Relaxed structures from a DFT study of Ti on Si's site at the 90° Shockley partial in Si (Fd-3m)

They can include metastable forms and reference structures, such as a clean host or a free molecule. Learned potentials proposed many of the starting structures, and made any amorphous part.

The defect in the dipole's cell (Si575Ti), relaxed in r2SCAN:
576
Lattice="18.8602 -18.9094 0.0129 21.0645 18.9094 -0.0214 0 0 15.3992" pbc="T T T"
Si 21.821 -15.346 0.014
Si 21.734 -12.988 0.012
Si 17.277 -12.209 0.009
Si 23.919 -12.158 0.013
Si 10.543 -9.877 0.007
Si 17.257 -9.844 0.01
Si 23.9 -9.816 0.013
Si 19.485 -9.054 0.012
Si 19.525 -6.694 0.015
Si 26.134 -6.695 0.012
Si 8.261 -5.882 0.006
Si 15.072 -5.902 0.006
Si 21.754 -5.899 0.016
Si 28.345 -5.939 0.035
Si 15.174 -3.534 0.008
Si 21.866 -3.542 0.02
Si 3.681 -2.754 0.013
Si 17.45 -2.76 0.013
Si 24.1 -2.743 0.019
Si 17.746 -0.411 0.022
Si 24.38 -0.395 0.011
Si 1.076 0.398 0.016
Si 19.985 0.396 0.011
Si 20.257 2.746 0.016
Si 26.965 2.72 0.017
Si 7.335 2.793 0.001
Si 13.742 2.892 0.021
Si 29.276 3.431 0.038
Si 22.504 3.547 0.02
Si 15.952 3.598 0.013
Si 29.337 5.827 0.02
Si 16.015 5.933 0.013
Si 22.613 5.905 0.011
Si 31.587 6.625 -0.012
Si 18.225 6.704 0.008
Si 24.855 6.686 0.015
Si 18.25 9.05 0.005
Si 11.642 9.064 -0.008
Si 24.889 9.051 0.004
Si 13.849 9.819 0.021
Si 20.456 9.846 -0.002
Si 27.125 9.833 0.01
Si 13.83 12.152 0.046
Si 20.425 12.201 -0.009
Si 27.103 12.208 -0.004
Si 16.027 12.923 -0.015
Si 22.632 12.996 -0.01
Si 22.539 15.355 -0.016
Si 28.408 -3.6 0.057
Si 30.616 -2.877 0.131
Si 3.343 -0.396 0.072
Si 7.627 0.43 0.069
Si 13.351 0.609 0.268
Si 31.011 -0.597 0.542
Si 11.135 0.615 1.258
Si 33.245 -0.596 1.593
Si 11.724 -3.426 1.806
Si 10.575 2.867 1.762
Si 16.301 -16.15 1.919
Si 18.506 -15.348 1.93
Si 18.412 -12.991 1.931
Si 25.02 -12.957 1.924
Si 13.884 -12.263 1.928
Si 20.622 -12.199 1.934
Si 13.889 -9.869 1.924
Si 20.595 -9.842 1.934
Si 27.186 -9.817 1.912
Si 16.13 -9.067 1.937
Si 29.405 -9.098 1.931
Si 9.429 -9.046 1.936
Si 22.804 -9.041 1.939
Si 29.406 -6.779 1.942
Si 16.17 -6.69 1.942
Si 22.838 -6.69 1.941
Si 9.437 -6.639 1.925
Si 18.418 -5.91 1.942
Si 25.053 -5.906 1.937
Si 11.69 -5.827 1.867
Si 25.147 -3.555 1.945
Si 4.835 -3.53 1.942
Si 18.527 -3.546 1.949
Si 33.734 -2.875 1.896
Si 20.779 -2.752 1.945
Si 14.063 -2.704 1.912
Si 21.025 -0.398 1.949
Si 23.278 0.403 1.928
Si 37.682 0.399 1.874
Si 16.967 2.747 1.942
Si 4.069 2.763 1.929
Si 23.597 2.75 1.946
Si 32.704 3.374 1.914
Si 19.191 3.542 1.944
Si 6.221 3.61 1.904
Si 12.709 3.728 1.925
Si 32.706 5.791 1.908
Si 19.296 5.896 1.934
Si 25.971 5.887 1.941
Si 12.732 6.036 1.933
Si 14.948 6.732 1.936
Si 21.518 6.697 1.935
Si 8.339 6.77 1.865
Si 28.262 9.034 1.935
Si 14.954 9.059 1.941
Si 21.556 9.057 1.927
Si 17.155 9.838 1.929
Si 23.779 9.851 1.926
Si 17.123 12.18 1.922
Si 23.757 12.215 1.919
Si 19.311 12.987 1.914
Si 25.98 13.013 1.92
Si 19.215 15.339 1.901
Si 21.398 16.145 1.904
Si 21.062 18.502 1.902
Si 31.6 -6.019 2.01
Si 27.362 -2.781 1.973
Si 7.06 -2.703 1.953
Si 14.533 -0.375 2.015
Si 27.566 -0.418 1.955
Si 4.473 0.417 1.993
Si 16.754 0.394 1.971
Si 30.354 2.628 2.008
Si 25.88 3.518 1.956
Si 28.237 6.636 1.959
Si 31.578 -3.697 2.069
Si 6.788 -0.337 2.104
Si 29.781 0.317 2.303
Si 11.238 -0.342 3.466
Si 34.229 0.332 3.616
Si 36.547 -0.419 3.746
Si 9.464 3.685 3.696
Si 15.056 -13.015 3.848
Si 26.088 -9.068 3.845
Si 12.775 -9.034 3.842
Si 12.795 -6.634 3.823
Si 34.812 -3.601 3.848
Si 10.664 -2.65 3.754
Si 1.085 0.405 3.827
Si 33.972 2.698 3.805
Si 13.682 2.781 3.832
Si 36.196 3.528 3.819
Si 9.446 6.009 3.767
Si 31.6 6.631 3.844
Si 18.24 9.031 3.848
Si 24.906 9.071 3.85
Si 20.445 9.837 3.85
Si 27.147 9.869 3.85
Si 20.417 12.194 3.838
Si 27.147 12.259 3.841
Si 16.019 12.961 3.845
Si 22.622 12.989 3.839
Si 22.522 15.345 3.829
Si 18.106 16.147 3.817
Si 19.634 -16.145 3.856
Si 21.822 -15.341 3.863
Si 21.727 -12.991 3.86
Si 17.281 -12.216 3.855
Si 23.921 -12.193 3.858
Si 10.545 -9.873 3.857
Si 17.261 -9.851 3.857
Si 23.888 -9.849 3.86
Si 19.487 -9.061 3.86
Si 19.525 -6.701 3.863
Si 26.095 -6.74 3.86
Si 28.31 -6.038 3.862
Si 15.059 -5.873 3.866
Si 21.75 -5.904 3.866
Si 8.325 -5.803 3.859
Si 28.331 -3.731 3.877
Si 15.134 -3.496 3.875
Si 21.857 -3.549 3.868
Si 8.314 -3.387 3.85
Si 3.656 -2.761 3.855
Si 24.083 -2.757 3.869
Si 17.429 -2.747 3.877
Si 3.322 -0.403 3.859
Si 17.72 -0.397 3.941
Si 24.289 -0.401 3.87
Si 13.435 0.423 3.909
Si 19.986 0.396 3.906
Si 26.505 0.373 3.855
Si 20.264 2.747 3.871
Si 26.972 2.704 3.897
Si 7.289 2.895 3.856
Si 15.902 3.543 3.861
Si 22.51 3.547 3.87
Si 29.348 5.82 3.906
Si 15.994 5.893 3.857
Si 22.622 5.91 3.859
Si 18.207 6.681 3.857
Si 24.865 6.698 3.859
Si 11.64 6.771 3.856
Si 11.639 9.09 3.862
Si 13.858 9.808 3.873
Si 13.846 12.13 3.897
Si 30.468 -2.877 4.006
Si 29.311 3.418 3.961
Si 7.701 0.605 4.12
Si 29.906 -0.628 4.516
Si 9.905 0.607 5.123
Si 27.714 -0.608 5.583
Si 10.44 2.852 5.629
Si 11.715 -3.435 5.74
Si 33.429 -0.431 5.666
Si 37.677 0.393 5.675
Si 8.352 6.75 5.718
Si 19.22 15.344 5.743
Si 21.088 18.51 5.726
Si 16.289 -16.156 5.769
Si 18.498 -15.357 5.782
Si 18.407 -12.998 5.784
Si 25.018 -12.942 5.797
Si 13.936 -12.208 5.775
Si 20.617 -12.207 5.787
Si 20.587 -9.851 5.788
Si 13.915 -9.831 5.766
Si 27.193 -9.826 5.766
Si 22.796 -9.057 5.785
Si 29.4 -9.065 5.798
Si 9.429 -9.046 5.783
Si 16.151 -9.048 5.781
Si 16.186 -6.681 5.781
Si 22.822 -6.71 5.792
Si 29.401 -6.743 5.807
Si 9.437 -6.645 5.782
Si 31.608 -6.01 5.828
Si 18.432 -5.906 5.788
Si 25.034 -5.939 5.788
Si 11.685 -5.832 5.762
Si 25.101 -3.602 5.799
Si 4.82 -3.545 5.771
Si 18.542 -3.547 5.791
Si 27.312 -2.893 5.789
Si 33.707 -2.796 5.759
Si 7.03 -2.706 5.766
Si 14.025 -2.698 5.824
Si 20.793 -2.75 5.797
Si 21.073 -0.401 5.819
Si 4.312 0.41 5.81
Si 23.312 0.405 5.819
Si 16.951 2.744 5.793
Si 4.07 2.775 5.777
Si 23.597 2.756 5.798
Si 19.184 3.534 5.791
Si 25.869 3.533 5.801
Si 32.85 3.506 5.767
Si 6.228 3.632 5.799
Si 12.654 3.582 5.759
Si 12.699 5.927 5.767
Si 19.293 5.892 5.782
Si 25.967 5.9 5.788
Si 32.78 5.881 5.764
Si 14.917 6.678 5.78
Si 21.517 6.69 5.783
Si 28.222 6.674 5.798
Si 14.944 9.012 5.784
Si 21.554 9.05 5.773
Si 28.255 9.058 5.779
Si 17.145 9.812 5.769
Si 23.777 9.842 5.773
Si 17.126 12.157 5.753
Si 23.751 12.206 5.763
Si 19.31 12.986 5.759
Si 25.972 13.001 5.763
Si 21.406 16.149 5.752
Si 31.584 -3.686 5.875
Si 6.523 -0.372 5.877
Si 16.596 0.402 5.866
Si 30.627 2.68 5.866
Si 14.271 -0.337 5.957
Si 31.259 0.373 6.119
Si 9.811 -0.373 7.309
Si 34.829 -3.643 7.647
Si 10.411 -2.68 7.596
Si 36.722 -0.416 7.642
Si 26.813 0.338 7.618
Si 34.515 0.383 7.565
Si 9.459 3.676 7.589
Si 9.436 6 7.645
Si 19.631 -16.148 7.71
Si 21.82 -15.346 7.715
Si 15.067 -12.996 7.706
Si 21.733 -12.988 7.713
Si 17.289 -12.201 7.712
Si 23.919 -12.158 7.714
Si 10.55 -9.862 7.711
Si 17.264 -9.836 7.712
Si 23.899 -9.816 7.714
Si 12.787 -9.051 7.694
Si 19.491 -9.05 7.715
Si 26.107 -9.033 7.693
Si 12.82 -6.666 7.674
Si 19.529 -6.689 7.719
Si 26.134 -6.693 7.712
Si 8.261 -5.881 7.705
Si 15.077 -5.896 7.709
Si 21.758 -5.896 7.72
Si 28.348 -5.93 7.732
Si 28.401 -3.586 7.745
Si 8.187 -3.508 7.695
Si 15.179 -3.53 7.711
Si 21.87 -3.537 7.727
Si 3.682 -2.753 7.71
Si 17.456 -2.757 7.719
Si 24.106 -2.743 7.724
Si 17.759 -0.409 7.734
Si 24.484 -0.402 7.684
Si 1.076 0.399 7.711
Si 20.006 0.394 7.733
Si 20.261 2.745 7.719
Si 27.026 2.704 7.685
Si 34.007 2.714 7.7
Si 7.333 2.793 7.7
Si 13.739 2.891 7.721
Si 22.507 3.543 7.722
Si 29.33 3.454 7.719
Si 36.219 3.548 7.691
Si 15.95 3.599 7.714
Si 29.357 5.846 7.705
Si 16.014 5.933 7.711
Si 22.614 5.903 7.711
Si 31.608 6.647 7.689
Si 11.64 6.742 7.688
Si 18.224 6.704 7.704
Si 24.856 6.685 7.712
Si 18.25 9.049 7.696
Si 11.64 9.066 7.697
Si 24.89 9.052 7.702
Si 13.859 9.791 7.706
Si 20.456 9.848 7.695
Si 27.124 9.839 7.704
Si 13.849 12.114 7.716
Si 20.426 12.203 7.684
Si 27.102 12.213 7.693
Si 16.031 12.928 7.672
Si 22.632 12.999 7.688
Si 22.54 15.357 7.679
Si 18.118 16.13 7.667
Si 30.621 -2.872 7.843
Si 3.344 -0.395 7.77
Si 7.624 0.429 7.767
Si 13.347 0.609 7.969
Si 31.117 -0.605 8.296
Si 11.132 0.615 8.957
Si 33.355 -0.648 9.318
Si 11.723 -3.425 9.506
Si 10.573 2.866 9.461
Si 16.311 -16.151 9.632
Si 18.514 -15.346 9.638
Si 18.417 -12.988 9.636
Si 25.02 -12.955 9.625
Si 13.893 -12.254 9.631
Si 20.626 -12.195 9.637
Si 13.894 -9.861 9.627
Si 20.601 -9.838 9.637
Si 27.186 -9.814 9.615
Si 16.135 -9.061 9.639
Si 29.4 -9.086 9.637
Si 9.43 -9.041 9.637
Si 22.811 -9.033 9.641
Si 29.402 -6.763 9.648
Si 16.176 -6.685 9.645
Si 22.849 -6.682 9.644
Si 9.437 -6.636 9.626
Si 18.425 -5.904 9.646
Si 25.066 -5.892 9.64
Si 11.69 -5.824 9.568
Si 4.834 -3.531 9.641
Si 33.774 -2.941 9.602
Si 14.062 -2.703 9.613
Si 23.393 0.39 9.634
Si 37.714 0.401 9.587
Si 23.623 2.745 9.634
Si 4.069 2.764 9.63
Si 16.965 2.751 9.643
Si 32.724 3.391 9.617
Si 19.191 3.544 9.642
Si 25.905 3.5 9.626
Si 6.221 3.611 9.605
Si 12.707 3.727 9.625
Si 32.718 5.806 9.613
Si 19.295 5.899 9.632
Si 25.982 5.877 9.625
Si 12.731 6.035 9.633
Si 14.948 6.73 9.636
Si 21.518 6.698 9.633
Si 28.238 6.651 9.639
Si 8.338 6.772 9.567
Si 28.261 9.044 9.625
Si 14.956 9.055 9.64
Si 21.555 9.058 9.625
Si 17.157 9.831 9.62
Si 23.778 9.851 9.624
Si 17.129 12.169 9.607
Si 23.756 12.215 9.617
Si 19.316 12.98 9.61
Si 25.979 13.013 9.62
Si 19.226 15.33 9.59
Si 21.405 16.143 9.602
Si 21.085 18.502 9.61
Si 31.623 -6.093 9.675
Si 31.623 -3.792 9.725
Si 18.538 -3.54 9.655
Si 25.164 -3.538 9.652
Si 27.383 -2.758 9.669
Si 7.058 -2.704 9.652
Si 20.796 -2.746 9.654
Si 14.531 -0.375 9.715
Si 21.098 -0.398 9.654
Si 27.679 -0.412 9.676
Si 4.472 0.417 9.693
Si 16.75 0.398 9.672
Si 30.381 2.672 9.692
Si 6.787 -0.337 9.803
Si 29.877 0.361 9.997
Si 11.234 -0.342 11.165
Si 34.301 0.312 11.359
Si 9.463 3.684 11.396
Si 12.773 -9.035 11.543
Si 26.104 -9.039 11.547
Si 12.795 -6.634 11.524
Si 34.852 -3.661 11.546
Si 10.662 -2.649 11.454
Si 36.595 -0.449 11.455
Si 1.097 0.407 11.536
Si 33.952 2.674 11.524
Si 13.682 2.781 11.531
Si 36.186 3.515 11.528
Si 9.446 6.008 11.467
Si 31.595 6.631 11.545
Si 24.87 6.69 11.548
Si 18.239 9.032 11.548
Si 24.907 9.065 11.544
Si 20.446 9.836 11.55
Si 27.147 9.865 11.549
Si 20.417 12.191 11.54
Si 27.146 12.256 11.541
Si 16.034 12.916 11.541
Si 22.622 12.986 11.54
Si 22.521 15.342 11.531
Si 18.129 16.118 11.518
Si 19.642 -16.143 11.561
Si 21.829 -15.335 11.566
Si 15.047 -13.025 11.553
Si 21.735 -12.983 11.562
Si 17.276 -12.221 11.559
Si 23.929 -12.179 11.56
Si 10.546 -9.873 11.559
Si 17.26 -9.853 11.559
Si 23.903 -9.831 11.561
Si 19.489 -9.059 11.562
Si 19.534 -6.697 11.565
Si 26.128 -6.701 11.564
Si 28.34 -5.958 11.574
Si 15.057 -5.873 11.566
Si 21.763 -5.893 11.569
Si 8.323 -5.802 11.56
Si 28.378 -3.624 11.59
Si 15.134 -3.495 11.574
Si 21.884 -3.537 11.575
Si 8.312 -3.387 11.551
Si 30.562 -2.888 11.61
Si 3.656 -2.764 11.557
Si 17.429 -2.745 11.575
Si 24.12 -2.735 11.582
Ti 31.624 -0.615 11.588
Si 3.33 -0.404 11.564
Si 17.729 -0.396 11.631
Si 24.422 -0.389 11.603
Si 13.431 0.423 11.606
Si 20.002 0.396 11.588
Si 26.695 0.379 11.638
Si 20.271 2.748 11.564
Si 26.982 2.73 11.585
Si 7.29 2.894 11.556
Si 15.9 3.548 11.563
Si 22.52 3.544 11.557
Si 29.285 3.471 11.629
Si 15.992 5.899 11.561
Si 22.625 5.907 11.553
Si 29.338 5.852 11.588
Si 18.207 6.683 11.556
Si 11.639 6.771 11.555
Si 11.638 9.09 11.562
Si 13.86 9.8 11.576
Si 13.849 12.118 11.6
Si 7.701 0.604 11.82
Si 9.904 0.607 12.824
Si 10.441 2.851 13.329
Si 11.713 -3.436 13.439
Si 33.766 -2.856 13.449
Si 33.38 -0.524 13.386
Si 37.684 0.389 13.389
Si 8.354 6.753 13.416
Si 21.094 18.507 13.431
Si 16.288 -16.16 13.473
Si 18.498 -15.356 13.483
Si 18.409 -12.995 13.485
Si 25.021 -12.94 13.497
Si 13.893 -12.255 13.475
Si 20.621 -12.199 13.487
Si 13.894 -9.864 13.465
Si 20.598 -9.839 13.488
Si 27.196 -9.823 13.464
Si 16.134 -9.068 13.48
Si 29.4 -9.058 13.494
Si 9.426 -9.048 13.484
Si 22.81 -9.035 13.485
Si 16.177 -6.695 13.479
Si 22.853 -6.68 13.492
Si 29.404 -6.734 13.507
Si 9.434 -6.646 13.481
Si 31.609 -6.004 13.53
Si 18.425 -5.913 13.486
Si 25.072 -5.885 13.49
Si 11.682 -5.834 13.462
Si 18.54 -3.552 13.487
Si 4.819 -3.549 13.473
Si 25.187 -3.531 13.504
Si 20.792 -2.751 13.492
Si 7.029 -2.707 13.467
Si 14.022 -2.698 13.522
Si 27.416 -2.747 13.526
Si 21.073 -0.4 13.502
Si 27.886 -0.424 13.54
Si 4.316 0.411 13.515
Si 23.311 0.408 13.496
Si 30.44 2.588 13.53
Si 16.953 2.745 13.49
Si 4.074 2.775 13.478
Si 23.594 2.759 13.494
Si 32.732 3.389 13.469
Si 19.187 3.536 13.485
Si 25.862 3.54 13.496
Si 6.231 3.634 13.499
Si 12.655 3.581 13.458
Si 32.724 5.801 13.462
Si 12.7 5.926 13.465
Si 19.294 5.895 13.481
Si 25.962 5.903 13.486
Si 14.915 6.686 13.487
Si 21.52 6.689 13.479
Si 28.218 6.671 13.502
Si 14.939 9.024 13.498
Si 21.555 9.048 13.473
Si 28.253 9.054 13.482
Si 17.147 9.805 13.475
Si 23.779 9.837 13.471
Si 17.128 12.145 13.466
Si 23.751 12.201 13.463
Si 19.31 12.979 13.464
Si 25.972 12.997 13.464
Si 19.223 15.335 13.457
Si 21.406 16.146 13.456
Si 31.607 -3.679 13.551
Si 6.525 -0.373 13.58
Si 16.593 0.403 13.554
Si 14.269 -0.337 13.651
Si 30.313 0.179 13.686
Si 9.813 -0.373 15.011
Si 10.411 -2.681 15.296
Si 36.675 -0.42 15.326
Si 34.445 0.363 15.254
Si 9.461 3.677 15.289
Si 9.438 6 15.343
Si 19.633 -16.149 15.408
Si 15.052 -13.01 15.401
Si 12.778 -9.063 15.392
Si 26.106 -9.035 15.39
Si 12.815 -6.674 15.372
Si 34.824 -3.655 15.382
Si 8.187 -3.509 15.395
Si 26.648 0.372 15.373
Si 33.968 2.692 15.382
Si 36.189 3.535 15.381
Si 11.643 6.741 15.384
Si 18.107 16.131 15.374
